Relaxed surfaces of TiAl6Li (P4/mmm)

Miller indices refer to the conventional cell with roughly a = 4.0 Å, c = 7.9 Å. A slab's termination, or an adsorbate's site, needn't be the most stable one. Unless it was free, the lattice is the bulk crystal's, which may come from another functional.

A (001) slab (12 Al, 2 Li and 2 Ti atoms), relaxed in r2SCAN with the first 8 atoms held:
16
Lattice="3.956 0 0 0 3.956 0 0 0 28.7277" pbc="T T F"
Ti 0 0 11.356
Al 1.978 1.978 11.356
Al 1.978 0 13.366
Al 0 1.978 13.366
Li 0 0 15.362
Al 1.978 1.978 15.362
Al 1.978 0 17.358
Al 0 1.978 17.358
Li 0 0 6.818
Al 1.978 1.978 7.341
Al 1.978 0 9.285
Al 0 1.978 9.285
Ti 0 0 19.341
Al 1.978 1.978 19.39
Al 1.978 0 21.375
Al 0 1.978 21.375

A (112) slab (30 Al, 5 Li and 5 Ti atoms), relaxed in r2SCAN:
40
Lattice="5.5946 0 0 0 9.7719 0 0 0 23.8818" pbc="T T F"
Li 2.797 1.672 7.009
Al 2.797 6.501 7.178
Al 1.376 8.938 7.212
Al 4.219 8.938 7.212
Al 0 1.71 7.309
Al 1.378 4.166 7.284
Al 4.217 4.166 7.284
Ti 0 6.546 7.534
Li 0 0.067 9.611
Al 2.797 0.097 9.572
Al 1.398 2.531 9.581
Al 4.197 2.531 9.581
Al 1.422 7.427 9.649
Al 4.173 7.427 9.649
Al 0 4.936 9.656
Ti 2.797 4.981 9.732
Al 1.408 0.925 11.895
Al 4.187 0.925 11.895
Ti 0 3.366 11.941
Al 2.797 3.366 11.941
Al 0 8.252 11.941
Li 2.797 8.252 11.941
Al 1.408 5.807 11.987
Al 4.187 5.807 11.987
Ti 2.797 1.751 14.149
Al 0 1.796 14.226
Al 1.422 9.076 14.233
Al 4.173 9.076 14.233
Al 1.398 4.201 14.301
Al 4.197 4.201 14.301
Al 2.797 6.635 14.309
Li 0 6.665 14.271
Ti 0 0.186 16.348
Al 1.378 2.566 16.598
Al 4.217 2.566 16.598
Al 0 5.022 16.573
Al 2.797 0.231 16.704
Al 1.376 7.565 16.67
Al 4.219 7.565 16.67
Li 2.797 5.06 16.873

A (100) slab (18 Al, 3 Li and 3 Ti atoms), relaxed in r2SCAN with the first 8 atoms held:
24
Lattice="3.956 0 0 0 8.0119 0 0 0 24.5899" pbc="T T F"
Ti 0 0 11.306
Al 1.978 2.01 11.306
Li 0 4.006 11.306
Al 1.978 6.002 11.306
Al 1.978 0 13.284
Al 0 2.01 13.284
Al 1.978 4.006 13.284
Al 0 6.002 13.284
Li 0 4.006 7.02
Al 1.978 1.899 7.336
Al 1.978 6.113 7.336
Ti 0 0 7.502
Al 1.978 4.006 9.2
Al 0 2.025 9.283
Al 0 5.987 9.283
Al 1.978 0 9.36
Ti 0 0 15.217
Al 1.978 1.995 15.303
Li 0 4.006 15.266
Al 1.978 6.017 15.303
Al 1.978 0 17.289
Al 0 1.982 17.286
Al 1.978 4.006 17.252
Al 0 6.029 17.286

A (101) slab (36 Al, 6 Li and 6 Ti atoms), relaxed in r2SCAN:
48
Lattice="7.9119 0 0 0 8.9353 0 0 0 25.3414" pbc="T T F"
Li 7.907 3.798 7.207
Al 1.997 8.056 7.528
Al 0.081 0.918 8.215
Al 2.04 5.448 8.244
Al 3.887 0.87 8.259
Al 5.879 5.451 8.25
Al 5.886 2.749 8.872
Al 2.018 2.783 8.932
Ti 0.001 7.198 9.214
Ti 3.95 7.207 9.263
Al 5.944 0.077 9.855
Al 3.962 4.545 9.952
Al 7.904 4.552 9.957
Al 1.969 0.081 10.099
Li 7.889 1.882 10.838
Li 3.976 1.869 10.85
Al 1.97 6.304 10.923
Al 5.938 6.317 10.904
Al 1.976 3.636 11.713
Al 5.932 3.639 11.718
Al 3.965 8.125 11.827
Al 7.898 8.115 11.82
Al 5.932 0.958 12.636
Al 1.976 0.972 12.706
Ti 3.954 5.438 12.668
Ti 7.91 5.427 12.673
Al 0.009 2.74 13.514
Al 3.942 2.749 13.522
Al 1.976 7.226 13.624
Al 5.932 7.229 13.628
Al 1.982 4.548 14.437
Al 5.926 4.561 14.419
Li 3.933 0.047 14.504
Li 0.02 0.06 14.491
Al 5.925 1.849 15.242
Al 0.006 6.32 15.39
Al 3.948 6.313 15.384
Al 1.988 1.852 15.487
Ti 3.957 3.667 16.127
Ti 7.906 3.658 16.079
Al 5.974 8.081 16.409
Al 1.931 8.116 16.469
Al 4.036 1.012 17.126
Al 7.843 1.059 17.082
Al 1.923 5.414 17.091
Al 5.996 5.417 17.097
Al 5.953 2.809 17.814
Li 3.951 7.067 18.135

A (213) slab (84 Al, 14 Li and 14 Ti atoms), relaxed in r2SCAN:
112
Lattice="9.7719 0 0 3.203 17.3992 0 0 0 25.0242" pbc="T T F"
Li 8.007 9.284 7.211
Al 1.62 0.444 7.453
Al 10.551 7.829 7.698
Al 5.611 7.861 7.755
Al 7.205 16.581 7.771
Al 12.206 16.575 7.751
Al 9.664 15.412 8.003
Al 8.064 6.587 8.067
Ti 3.229 6.606 8.276
Ti 4.83 15.288 8.324
Al 5.615 5.231 8.405
Al 10.57 5.223 8.407
Al 7.215 13.944 8.375
Al 12.197 13.93 8.39
Li 8.087 3.808 8.451
Li 9.701 12.572 8.475
Al 3.264 3.875 8.683
Al 4.871 12.558 8.667
Al 0.801 2.532 8.953
Al 5.614 2.55 9.112
Al 2.424 11.257 9.085
Al 7.235 11.28 9.122
Al 8.042 1.191 9.401
Al 9.697 9.921 9.422
Ti 3.176 1.198 9.622
Ti 4.846 9.891 9.594
Al 2.373 8.617 9.845
Al 7.251 8.541 9.894
Al 8.824 17.276 9.869
Al 3.933 17.266 9.997
Al 4.826 7.195 10.328
Li 9.696 7.218 10.313
Li 11.278 15.921 10.293
Al 6.43 15.882 10.36
Al 7.226 5.85 10.628
Al 8.85 14.563 10.586
Al 2.336 5.855 10.689
Al 3.957 14.529 10.728
Al 9.649 4.505 10.997
Al 11.294 13.198 10.993
Ti 4.779 4.529 11.134
Ti 6.403 13.218 11.13
Al 7.23 3.178 11.325
Al 8.864 11.878 11.331
Al 2.326 3.165 11.35
Al 3.967 11.853 11.386
Li 9.661 1.843 11.729
Al 4.802 1.824 11.752
Al 6.424 10.52 11.753
Li 11.286 10.53 11.769
Al 7.239 0.479 12.052
Al 3.959 9.182 12.148
Al 8.859 9.177 12.074
Al 2.353 0.485 12.188
Al 1.52 7.815 12.512
Ti 6.406 7.815 12.512
Al 3.122 16.515 12.512
Ti 8.007 16.515 12.512
Al 10.459 15.145 12.836
Al 8.852 6.448 12.876
Al 3.953 6.453 12.95
Al 5.573 15.151 12.972
Li 1.525 5.1 13.255
Al 6.388 5.111 13.272
Li 3.151 13.788 13.295
Al 8.01 13.807 13.272
Al 8.845 3.777 13.638
Al 3.948 3.752 13.694
Al 5.582 12.452 13.699
Al 10.486 12.465 13.674
Ti 6.409 2.413 13.894
Ti 8.033 11.102 13.89
Al 1.518 2.432 14.031
Al 3.163 11.125 14.028
Al 8.855 1.101 14.296
Al 10.475 9.776 14.336
Al 3.962 1.067 14.438
Al 5.585 9.781 14.396
Li 3.116 8.412 14.711
Al 7.986 8.435 14.696
Li 4.737 17.108 14.731
Al 9.585 17.148 14.665
Al 12.082 15.764 15.027
Al 5.561 7.09 15.13
Al 10.439 7.013 15.179
Al 7.191 15.754 15.156
Ti 7.966 5.739 15.43
Ti 9.636 14.432 15.402
Al 3.114 5.709 15.603
Al 4.77 14.439 15.624
Al 5.577 4.35 15.902
Al 10.388 4.373 15.939
Al 7.197 13.08 15.912
Al 12.011 13.098 16.072
Al 9.548 11.756 16.341
Al 7.941 3.072 16.357
Li 3.111 3.059 16.549
Al 0.615 1.7 16.634
Al 5.597 1.686 16.649
Al 2.242 10.407 16.618
Al 7.196 10.399 16.619
Li 4.725 11.822 16.573
Ti 7.982 0.342 16.701
Ti 9.583 9.024 16.748
Al 3.147 0.219 17.021
Al 4.748 9.044 16.958
Al 2.261 7.802 17.327
Al 7.201 7.769 17.269
Al 8.81 16.448 17.253
Al 3.809 16.454 17.273
Al 11.192 15.186 17.571
Li 4.805 6.346 17.813

A (213) slab (42 Al, 7 Li and 7 Ti atoms), relaxed in r2SCAN with the first 22 atoms held:
56
Lattice="8.8458 0 0 -1.7692 9.6104 0 0 0 25.0242" pbc="T T F"
Al 2.654 1.256 10.672
Al 1.769 6.072 10.665
Ti 3.538 3.908 11.037
Al 2.654 8.713 11.037
Al 5.307 1.744 11.41
Al 4.423 6.561 11.402
Al 6.192 4.397 11.775
Li 5.307 9.202 11.775
Al 7.961 2.233 12.147
Al 7.077 7.049 12.14
Al 0.885 0.08 12.512
Ti 0 4.885 12.512
Al 1.769 2.721 12.885
Al 0.885 7.538 12.877
Li 3.538 0.569 13.25
Al 2.654 5.374 13.25
Al 4.423 3.21 13.622
Al 3.538 8.026 13.614
Al 6.192 1.057 13.987
Ti 5.307 5.862 13.987
Al 7.077 3.698 14.36
Al 6.192 8.515 14.352
Li 7.09 6.217 7.233
Al 0.075 4.114 7.749
Al -0.774 8.961 7.699
Al 0.895 6.755 8.076
Ti 1.765 1.995 8.261
Al 2.66 4.599 8.381
Al 1.786 9.455 8.396
Li 3.601 7.279 8.544
Al 4.452 2.515 8.64
Al 6.174 0.349 9.097
Al 5.291 5.091 9.149
Al 6.181 7.752 9.464
Ti 7.075 2.975 9.606
Al -0.07 0.785 9.824
Al -0.88 5.596 9.915
Al 0.887 3.471 10.304
Li -0.016 8.243 10.318
Li 0.013 1.572 14.705
Al -0.885 6.303 14.698
Al 0.014 9.013 15.038
Al 0.907 4.193 15.146
Ti 1.781 6.835 15.411
Al 2.652 2.053 15.588
Al 3.53 4.664 15.905
Al 2.662 9.422 16.041
Al 4.399 7.238 16.365
Li 5.284 2.495 16.497
Al 7.066 0.281 16.64
Al 6.191 5.168 16.651
Ti 7.08 7.763 16.729
Al 8.056 3.029 16.983
Al 0.827 0.753 17.265
Al -0.052 5.662 17.259
Al 0.762 8.238 17.564

A (213) slab (42 Al, 7 Li and 7 Ti atoms), relaxed in r2SCAN with the first 20 atoms held:
56
Lattice="8.8458 0 0 -1.7692 9.6104 0 0 0 24.6593" pbc="T T F"
Al 2.654 1.256 10.672
Al 1.769 6.072 10.665
Ti 3.538 3.908 11.037
Al 2.654 8.713 11.037
Al 5.307 1.744 11.41
Al 4.423 6.561 11.402
Al 6.192 4.397 11.775
Li 5.307 9.202 11.775
Al 7.961 2.233 12.147
Al 7.077 7.049 12.14
Al 0.885 0.08 12.512
Ti 0 4.885 12.512
Al 1.769 2.721 12.885
Al 0.885 7.538 12.877
Li 3.538 0.569 13.25
Al 2.654 5.374 13.25
Al 4.423 3.21 13.622
Al 3.538 8.026 13.614
Al 6.192 1.057 13.987
Ti 5.307 5.862 13.987
Li 7.054 6.203 7.249
Al 8.086 1.527 7.449
Al 0.086 4.093 7.729
Al -0.85 8.995 7.717
Al 0.846 6.737 8.03
Ti 1.761 1.988 8.294
Al 2.659 4.586 8.37
Al 1.77 9.469 8.383
Li 3.564 7.276 8.53
Al 4.436 2.517 8.656
Al 6.18 0.358 8.976
Al 5.279 5.102 9.157
Al 6.17 7.74 9.479
Ti 7.06 2.946 9.598
Al -0.886 5.578 9.909
Al -0.015 0.757 9.98
Al 0.885 3.467 10.317
Li -0.008 8.207 10.306
Al 7.063 3.696 14.409
Al 6.166 8.511 14.363
Li 0.012 1.537 14.691
Al -0.894 6.296 14.714
Al 0.896 4.172 15.138
Al 0.064 8.987 15.194
Ti 1.76 6.804 15.395
Al 2.644 2.041 15.6
Al 3.512 4.677 15.917
Al 2.664 9.43 15.923
Al 4.38 7.243 16.39
Li 5.237 2.492 16.514
Al 7.042 0.3 16.635
Al 6.188 5.166 16.664
Ti 7.084 7.76 16.77
Al 7.988 3.012 16.953
Al -0.031 5.645 17.246
Al 0.748 0.796 17.286

A (113) slab (72 Al, 12 Li and 12 Ti atoms), relaxed in r2SCAN:
96
Lattice="5.5946 0 0 0 23.2046 0 0 0 26.2899" pbc="T T F"
Li 0 2.848 7.089
Al 2.797 3.064 7.25
Al 1.413 5.29 7.876
Al 4.182 5.29 7.876
Al 1.374 16.863 7.889
Al 4.22 16.863 7.889
Al 0 7.571 8.207
Al 2.797 19.137 8.16
Ti 0 19.132 8.52
Ti 2.797 7.561 8.56
Al 1.373 21.502 8.613
Al 4.221 21.502 8.613
Al 1.417 9.943 8.68
Al 4.177 9.943 8.68
Li 2.797 0.721 8.82
Li 0 12.397 8.832
Al 0 0.746 9.219
Al 2.797 12.41 9.243
Al 1.417 3.18 9.691
Al 4.178 3.18 9.691
Al 1.393 14.741 9.688
Al 4.202 14.741 9.688
Al 2.797 5.519 10.307
Al 0 17.099 10.293
Ti 2.797 17.121 10.321
Ti 0 5.566 10.399
Al 1.421 19.548 10.749
Al 4.174 19.548 10.749
Al 1.383 7.976 10.794
Al 4.212 7.976 10.794
Al 0 10.365 11.148
Li 0 21.921 11.141
Al 2.797 21.972 11.099
Li 2.797 10.346 11.182
Al 1.403 1.142 11.608
Al 4.191 1.142 11.608
Al 1.393 12.732 11.631
Al 4.201 12.732 11.631
Al 0 3.505 12.186
Ti 2.797 3.519 12.227
Ti 0 15.106 12.206
Al 2.797 15.088 12.157
Al 1.412 17.491 12.707
Al 4.183 17.491 12.707
Al 1.394 5.902 12.759
Al 4.2 5.902 12.759
Al 0 19.888 13.113
Li 2.797 19.9 13.127
Li 0 8.3 13.163
Al 2.797 8.312 13.177
Al 1.403 22.298 13.531
Al 4.192 22.298 13.531
Al 1.385 10.709 13.583
Al 4.209 10.709 13.583
Ti 0 1.476 14.063
Al 2.797 1.49 14.104
Al 0 13.112 14.133
Ti 2.797 13.094 14.084
Al 1.394 3.854 14.682
Al 4.2 3.854 14.682
Al 1.404 15.468 14.659
Al 4.191 15.468 14.659
Li 2.797 6.279 15.149
Al 2.797 17.835 15.142
Li 0 17.854 15.108
Al 0 6.228 15.191
Al 1.376 8.652 15.541
Al 4.218 8.652 15.541
Al 1.415 20.223 15.496
Al 4.18 20.223 15.496
Ti 2.797 22.634 15.89
Ti 0 11.079 15.969
Al 2.797 11.101 15.997
Al 0 22.681 15.983
Al 1.381 1.815 16.599
Al 4.214 1.815 16.599
Al 1.404 13.459 16.601
Al 4.19 13.459 16.601
Al 0 15.79 17.047
Al 2.797 4.249 17.071
Li 0 4.274 17.47
Li 2.797 15.803 17.458
Al 1.38 18.257 17.61
Al 4.215 18.257 17.61
Al 1.424 6.698 17.677
Al 4.171 6.698 17.677
Ti 0 20.639 17.73
Ti 2.797 9.068 17.77
Al 0 9.063 18.13
Al 2.797 20.629 18.083
Al 1.423 11.337 18.401
Al 4.172 11.337 18.401
Al 1.384 22.91 18.414
Al 4.21 22.91 18.414
Al 0 1.932 19.039
Li 2.797 2.148 19.201

A (113) slab (36 Al, 6 Li and 6 Ti atoms), relaxed in r2SCAN with the first 20 atoms held:
48
Lattice="5.5946 0 0 2.7973 11.6023 0 0 0 25.8119" pbc="T T F"
Al 4.196 5.909 10.735
Al 6.993 5.909 10.735
Al 2.797 8.299 11.213
Li 5.595 8.299 11.213
Al 4.196 10.689 11.691
Al 6.993 10.689 11.691
Al 2.797 1.486 12.179
Ti 5.595 1.486 12.179
Al 1.399 3.886 12.667
Al 4.196 3.886 12.667
Li 2.797 6.276 13.145
Al 5.595 6.276 13.145
Al 4.196 8.666 13.623
Al 6.993 8.666 13.623
Al 2.797 11.065 14.111
Ti 5.595 11.065 14.111
Al 1.399 1.862 14.599
Al 4.196 1.862 14.599
Al 2.797 4.252 15.077
Li 5.595 4.252 15.077
Li 2.797 0.742 7.098
Al 5.595 0.969 7.239
Al 1.386 3.201 7.836
Al 4.209 3.201 7.836
Al 2.797 5.502 8.146
Ti 5.595 5.487 8.501
Al 4.216 7.865 8.668
Al 6.973 7.865 8.668
Li 2.797 10.271 8.92
Al 5.595 10.281 9.28
Al 1.382 1.104 9.687
Al 4.213 1.104 9.687
Al 5.595 3.452 10.244
Ti 2.797 3.497 10.329
Al 4.178 6.631 15.538
Al 7.011 6.631 15.538
Ti 2.797 9.064 15.989
Al 5.595 9.086 16.026
Al 4.196 11.453 16.595
Al 6.993 11.453 16.595
Al 5.595 2.195 17.004
Li 2.797 2.224 17.333
Al 1.376 4.651 17.608
Al 4.219 4.651 17.608
Ti 5.595 7.035 17.773
Al 2.797 7.014 18.135
Al 4.218 9.303 18.413
Al 6.971 9.303 18.413

A (301) slab (48 Al, 8 Li and 8 Ti atoms), relaxed in r2SCAN with the first 24 atoms held:
64
Lattice="3.956 0 0 0 24.359 0 0 0 24.785" pbc="T T F"
Al 1.978 1.341 10.605
Al 0 13.507 10.603
Li 0 3.31 10.929
Al 1.978 15.49 10.929
Al 1.978 5.28 11.253
Al 0 17.473 11.256
Ti 0 7.263 11.58
Al 1.978 19.443 11.58
Al 1.978 9.246 11.906
Al 0 21.412 11.904
Li 0 11.216 12.23
Al 1.978 23.395 12.23
Al 0 1.019 12.557
Al 1.978 13.185 12.555
Al 1.978 2.989 12.881
Ti 0 15.169 12.881
Al 0 4.959 13.205
Al 1.978 17.152 13.207
Al 1.978 6.942 13.532
Li 0 19.121 13.532
Al 0 8.925 13.858
Al 1.978 21.091 13.856
Al 1.978 10.895 14.182
Ti 0 23.074 14.182
Al 1.978 5.931 7.388
Al 0 18.179 7.391
Al 1.978 20.134 7.668
Ti 0 7.838 7.829
Al 1.978 9.747 7.979
Li 0 11.906 8.012
Al 0 22.067 7.999
Al 1.978 24.048 8.292
Al 0 1.598 8.615
Al 1.978 13.929 8.658
Al 1.978 3.551 8.826
Ti 0 15.835 9.057
Al 0 5.55 9.245
Al 1.978 17.755 9.244
Al 1.978 7.541 9.657
Li 0 19.78 9.678
Al 0 9.567 9.909
Al 1.978 21.753 9.918
Al 1.978 11.56 10.157
Ti 0 23.708 10.345
Al 0 12.862 14.54
Al 1.978 0.668 14.578
Al 1.978 14.878 14.804
Li 0 2.645 14.852
Al 1.978 4.607 15.136
Al 0 16.848 15.171
Ti 0 6.599 15.395
Al 1.978 18.863 15.598
Al 1.978 8.538 15.785
Al 0 20.839 15.884
Al 1.978 22.747 16.207
Li 0 10.573 16.379
Al 0 0.351 16.534
Al 1.978 12.655 16.473
Ti 0 14.568 16.628
Al 1.978 2.354 16.833
Al 1.978 16.476 17.07
Al 0 4.384 17.155
Al 1.978 6.228 17.306
Li 0 18.422 17.59

A (212) slab (42 Al, 7 Li and 7 Ti atoms), relaxed in r2SCAN with the first 24 atoms held:
56
Lattice="8.8458 0 0 1.7692 8.7584 0 0 0 25.2249" pbc="T T F"
Al 7.961 1.02 10.592
Al 6.192 3.216 10.589
Al 4.423 5.412 10.587
Al 2.654 7.595 10.589
Al 1.769 1.378 11.401
Ti 8.846 3.574 11.399
Al 7.077 5.77 11.396
Li 5.307 7.953 11.399
Al 4.423 1.735 12.211
Al 2.654 3.931 12.208
Al 9.73 6.127 12.205
Al 7.961 8.31 12.208
Al 7.077 2.092 13.02
Ti 5.307 4.288 13.017
Al 3.538 6.484 13.014
Li 1.769 8.668 13.017
Al 2.654 0.266 13.826
Al 0.885 2.45 13.829
Al 7.961 4.646 13.826
Al 6.192 6.842 13.823
Li 5.307 0.624 14.635
Al 3.538 2.807 14.638
Ti 1.769 5.003 14.635
Al 8.846 7.199 14.633
Li 3.837 6.817 7.228
Al 4.54 1.878 7.397
Al 8.046 8.407 7.416
Al 2.756 4.162 7.49
Al 9.859 6.229 7.465
Al 0.04 0.033 8.095
Al 5.386 4.36 8.093
Ti 7.061 2.14 8.342
Al 2.667 0.357 8.825
Al 0.897 2.542 8.865
Al 8.008 4.684 8.866
Al 6.174 6.898 8.87
Al 5.29 0.652 9.807
Ti 3.523 2.861 9.841
Al 1.759 5.056 9.823
Li 8.827 7.207 9.82
Al 4.417 5.308 15.425
Al 7.975 0.985 15.525
Al 6.201 3.161 15.486
Al 2.601 7.568 15.471
Ti 7.058 5.695 16.159
Al 8.863 3.515 16.297
Al 5.348 7.903 16.356
Li 1.723 1.219 16.759
Al 4.451 1.731 17.082
Al 2.65 3.876 17.123
Al 7.93 8.204 17.118
Al 9.669 5.959 17.157
Ti 3.484 6.397 17.666
Al 5.241 4.277 17.839
Al 10.471 8.362 18.029
Li 7.121 2.053 18.078

A (312) slab (54 Al, 9 Li and 9 Ti atoms), relaxed in r2SCAN with the first 32 atoms held:
72
Lattice="9.7719 0 0 3.3659 10.7452 0 0 0 25.4511" pbc="T T F"
Al 4.05 1.686 10.932
Al 8.925 1.68 10.936
Li 4.886 4.369 10.934
Al 9.772 4.369 10.934
Al 5.722 7.052 10.936
Al 10.619 7.059 10.932
Ti 6.569 9.742 10.934
Al 11.455 9.742 10.934
Ti 1.601 2.411 12.128
Al 6.487 2.411 12.128
Al 2.449 5.101 12.126
Al 7.323 5.094 12.131
Li 3.284 7.784 12.128
Al 8.17 7.784 12.128
Al 4.12 10.467 12.131
Al 9.017 10.473 12.126
Al 3.203 0.453 13.323
Li 8.089 0.453 13.323
Al 4.05 3.143 13.321
Al 8.925 3.136 13.325
Al 4.886 5.826 13.323
Ti 9.772 5.826 13.323
Al 5.722 8.509 13.325
Al 10.619 8.515 13.321
Al 0.754 1.178 14.519
Al 5.652 1.185 14.515
Al 1.601 3.868 14.517
Li 6.487 3.868 14.517
Al 2.449 6.557 14.515
Al 7.323 6.551 14.519
Al 3.284 9.24 14.517
Ti 8.17 9.24 14.517
Al 7.41 2.176 7.426
Al 8.308 4.829 7.426
Al 9.121 7.585 7.49
Al 9.862 10.198 7.469
Li 11.936 8.167 7.74
Al 4.1 0.186 8.549
Al 9.005 0.246 8.488
Al 4.954 2.904 8.506
Al 5.748 5.623 8.49
Al 10.672 5.553 8.505
Al 6.598 8.29 8.504
Ti 9.739 2.931 8.715
Al 1.636 0.954 9.625
Al 2.475 3.606 9.617
Al 4.157 9.011 9.624
Al 3.298 6.335 9.651
Li 6.505 0.951 9.795
Al 7.304 3.647 9.763
Ti 8.163 6.33 9.818
Al 9.005 9.02 9.769
Ti 3.205 1.901 15.62
Al 8.905 4.591 15.726
Al 9.715 7.275 15.66
Al 10.61 10.01 15.709
Al 8.104 1.902 15.792
Al 5.719 9.987 15.758
Al 4.029 4.559 15.867
Li 4.829 7.282 15.917
Ti 11.275 5.348 16.778
Al 10.581 2.679 16.889
Al 6.518 5.323 16.941
Al 12.108 7.976 16.869
Al 5.601 2.624 16.952
Al 7.314 8.022 16.975
Al 8.041 10.697 17.002
Li 13.068 10.651 17.243
Ti 9.753 8.754 17.863
Al 8.916 6.137 18.044
Al 7.044 0.635 18.15
Li 8.154 3.354 18.265

A (201) slab (36 Al, 6 Li and 6 Ti atoms), relaxed in r2SCAN with the first 18 atoms held:
48
Lattice="3.956 0 0 0 16.5049 0 0 0 27.1821" pbc="T T F"
Al 1.978 4.879 11.669
Al 0 13.131 11.669
Ti 0 6.83 12.151
Al 1.978 15.083 12.151
Al 0 0.529 12.633
Al 1.978 8.781 12.633
Al 1.978 2.467 13.111
Li 0 10.719 13.111
Al 0 4.405 13.589
Al 1.978 12.657 13.589
Al 1.978 6.356 14.071
Ti 0 14.609 14.071
Al 1.978 0.055 14.553
Al 0 8.307 14.553
Li 0 1.993 15.031
Al 1.978 10.245 15.031
Al 1.978 3.931 15.51
Al 0 12.183 15.51
Li 0 3.954 7.232
Al 1.978 5.867 7.877
Ti 0 7.701 8.476
Al 0 1.447 8.796
Al 1.978 9.606 8.75
Li 0 11.741 8.964
Al 1.978 3.384 9.166
Al 0 5.314 9.745
Al 1.978 13.694 9.763
Al 1.978 7.278 10.272
Ti 0 15.556 10.328
Al 1.978 0.956 10.613
Al 0 9.274 10.671
Al 1.978 11.223 11.07
Li 0 2.934 11.203
Ti 0 5.889 15.947
Al 1.978 14.149 15.969
Al 1.978 7.805 16.515
Al 0 16.123 16.549
Li 0 9.766 16.97
Al 1.978 1.554 17.114
Al 1.978 11.692 17.405
Al 0 3.507 17.474
Ti 0 13.66 17.777
Al 1.978 5.398 17.948
Al 1.978 15.574 18.345
Al 0 7.335 18.43
Al 1.978 9.306 18.908
Al 0 11.336 19.406
Al 1.978 13.18 19.659

A (312) slab (54 Al, 9 Li and 9 Ti atoms), relaxed in r2SCAN:
72
Lattice="9.7719 0 0 3.3659 10.7452 0 0 0 24.257" pbc="T T F"
Li 4.865 1.489 7.073
Al 9.882 1.452 7.32
Al 6.023 4.183 7.255
Al 10.633 4.142 7.384
Al 11.397 6.806 7.412
Al 7.419 9.451 7.381
Al 12.327 9.545 7.386
Ti 6.56 6.83 7.56
Li 3.524 4.872 7.943
Al 7.416 2.205 8.389
Al 9.858 10.259 8.376
Al 2.414 2.169 8.485
Al 8.232 4.889 8.528
Al 9.007 7.526 8.485
Al 4.107 7.579 8.451
Ti 4.971 10.232 8.63
Al 4.876 2.915 9.6
Al 4.047 0.243 9.673
Al 8.924 0.25 9.731
Al 5.701 5.57 9.728
Al 10.583 5.611 9.741
Li 11.413 8.304 9.75
Ti 9.756 2.925 9.844
Al 6.567 8.3 9.775
Al 1.622 0.958 10.922
Li 6.49 0.983 10.872
Al 7.307 3.647 10.905
Al 2.459 3.657 10.862
Al 3.258 6.323 10.87
Al 4.106 9.005 10.943
Al 9.005 9.025 10.88
Ti 8.118 6.337 10.997
Al 4.078 1.706 12.071
Al 8.929 1.68 12.14
Li 4.886 4.369 12.128
Al 9.772 4.369 12.128
Al 10.615 7.058 12.117
Ti 6.569 9.742 12.128
Al 11.455 9.742 12.128
Al 5.694 7.033 12.186
Ti 1.654 2.402 13.26
Al 8.15 7.781 13.335
Al 9.032 10.478 13.314
Al 6.513 2.415 13.387
Al 2.465 5.091 13.352
Al 7.313 5.082 13.395
Li 3.282 7.755 13.385
Al 4.133 10.459 13.377
Ti 9.788 5.813 14.413
Al 3.205 0.438 14.482
Li 8.131 0.435 14.507
Al 8.961 3.128 14.516
Al 4.071 3.168 14.529
Al 10.62 8.488 14.526
Al 5.725 8.496 14.584
Al 4.896 5.823 14.657
Ti 8.167 9.252 15.627
Al 1.54 3.85 15.729
Al 0.765 1.213 15.772
Al 5.665 1.16 15.806
Al 7.358 6.569 15.772
Al 2.356 6.534 15.868
Al 3.279 9.225 15.881
Li 6.248 3.866 16.314
Ti 3.212 1.909 16.697
Al 8.147 1.933 16.845
Al 8.911 4.596 16.873
Al 9.662 7.286 16.937
Al 10.583 9.938 16.871
Al 5.718 10.033 16.876
Al 3.749 4.556 17.002
Li 4.907 7.25 17.184

A (114) slab (42 Al, 7 Li and 7 Ti atoms), relaxed in r2SCAN:
56
Lattice="5.5946 0 0 0 13.7618 0 0 0 26.1109" pbc="T T F"
Al 1.376 2.454 7.478
Al 4.218 2.454 7.478
Li 0 11.561 7.847
Al 2.797 4.663 8.048
Al 2.797 11.803 8.116
Ti 0 4.615 8.397
Al 1.374 6.94 8.815
Al 4.22 6.94 8.815
Al 1.392 0.131 8.986
Al 4.202 0.131 8.986
Li 2.797 9.309 9.33
Al 0 9.257 9.737
Al 0 2.362 9.888
Ti 2.797 2.395 9.939
Al 1.414 11.592 10.527
Al 4.18 11.592 10.527
Al 1.42 4.718 10.664
Al 4.175 4.718 10.664
Al 2.797 7.057 11.317
Al 2.797 0.089 11.433
Li 0 7.005 11.369
Ti 0 0.122 11.518
Al 1.406 9.327 12.147
Al 4.189 9.327 12.147
Al 1.412 2.409 12.339
Al 4.183 2.409 12.339
Al 0 4.722 13.055
Li 2.797 4.722 13.055
Al 0 11.603 13.055
Ti 2.797 11.603 13.055
Al 1.412 7.036 13.772
Al 4.183 7.036 13.772
Al 1.406 0.117 13.964
Al 4.189 0.117 13.964
Ti 0 9.323 14.593
Li 0 2.44 14.742
Al 2.797 9.355 14.678
Al 2.797 2.387 14.794
Al 1.42 4.726 15.447
Al 4.175 4.726 15.447
Al 1.414 11.614 15.584
Al 4.18 11.614 15.584
Ti 2.797 7.05 16.172
Al 0 7.083 16.223
Al 0 0.187 16.374
Li 2.797 0.136 16.781
Al 1.392 9.313 17.125
Al 4.202 9.313 17.125
Al 1.374 2.505 17.296
Al 4.22 2.505 17.296
Ti 0 4.83 17.713
Al 2.797 11.403 17.995
Al 2.797 4.781 18.063
Li 0 11.646 18.264
Al 1.376 6.99 18.633
Al 4.218 6.99 18.633
